Relaxed crystal structures

CeNi2Sb2 (P4/nmm), relaxed in r2SCAN:
{"group": "P4/nmm", "origin": 2, "cell": {"a": 4.48, "c": 9.905}, "sites": [["Ce", "2c", 0.25, 0.25, 0.2387], ["Ni", "2a", 0.75, 0.25, 0], ["Ni", "2c", 0.25, 0.25, 0.6206], ["Sb", "2b", 0.75, 0.25, 0.5], ["Sb", "2c", 0.25, 0.25, 0.8733]]}

CeMgNi4 (F-43m), relaxed in r2SCAN:
{"group": "F-43m", "cell": {"a": 6.962}, "sites": [["Ce", "4a", 0, 0, 0], ["Mg", "4c", 0.25, 0.25, 0.25], ["Ni", "16e", 0.6236, 0.6236, 0.6236]]}

CeNi4In (F-43m), relaxed in r2SCAN:
{"group": "F-43m", "cell": {"a": 7.037}, "sites": [["Ce", "4a", 0, 0, 0], ["In", "4c", 0.25, 0.25, 0.25], ["Ni", "16e", 0.6237, 0.6237, 0.6237]]}

Li3CeSb2 (P-3m1), relaxed in r2SCAN:
{"group": "P-3m1", "cell": {"a": 4.619, "c": 7.419}, "sites": [["Ce", "1a", 0, 0, 0], ["Sb", "2d", "1/3", "2/3", 0.2562], ["Li", "2d", "1/3", "2/3", 0.6426], ["Li", "1b", 0, 0, 0.5]]}

CePd6Sb (Fm-3m), relaxed in r2SCAN:
{"group": "Fm-3m", "cell": {"a": 8.152}, "sites": [["Ce", "4a", 0, 0, 0], ["Sb", "4b", 0.5, 0.5, 0.5], ["Pd", "24d", 0, 0.25, 0.25]]}

CeNiPd6 (Fm-3m), relaxed in r2SCAN:
{"group": "Fm-3m", "cell": {"a": 7.958}, "sites": [["Ce", "4a", 0, 0, 0], ["Ni", "4b", 0.5, 0.5, 0.5], ["Pd", "24d", 0, 0.25, 0.25]]}

CePd6Sb (P63/mmc), relaxed in r2SCAN:
{"group": "P6_3/mmc", "cell": {"a": 5.756, "c": 9.463}, "sites": [["Ce", "2c", "1/3", "2/3", 0.25], ["Sb", "2a", 0, 0, 0], ["Pd", "6g", 0.5, 0, 0], ["Pd", "6h", 0.8311, 0.6622, 0.25]]}

CeRh6Sb (Fm-3m), relaxed in PBE:
{"group": "Fm-3m", "cell": {"a": 8.004}, "sites": [["Ce", "4a", 0, 0, 0], ["Sb", "4b", 0.5, 0.5, 0.5], ["Rh", "24d", 0, 0.25, 0.25]]}

CeRh6Sb (Fm-3m), relaxed in r2SCAN:
{"group": "Fm-3m", "cell": {"a": 7.941}, "sites": [["Ce", "4a", 0, 0, 0], ["Sb", "4b", 0.5, 0.5, 0.5], ["Rh", "24d", 0, 0.25, 0.25]]}

CeAu6Sb (Fm-3m), relaxed in r2SCAN:
{"group": "Fm-3m", "cell": {"a": 8.711}, "sites": [["Ce", "4a", 0, 0, 0], ["Sb", "4b", 0.5, 0.5, 0.5], ["Au", "24d", 0, 0.25, 0.25]]}

Au3Sb (Pm-3m), relaxed in r2SCAN:
{"group": "Pm-3m", "cell": {"a": 4.269}, "sites": [["Sb", "1a", 0, 0, 0], ["Au", "3c", 0, 0.5, 0.5]]}

CeIr6Sb (Fm-3m), relaxed in r2SCAN:
{"group": "Fm-3m", "cell": {"a": 8.013}, "sites": [["Ce", "4a", 0, 0, 0], ["Sb", "4b", 0.5, 0.5, 0.5], ["Ir", "24d", 0, 0.25, 0.25]]}
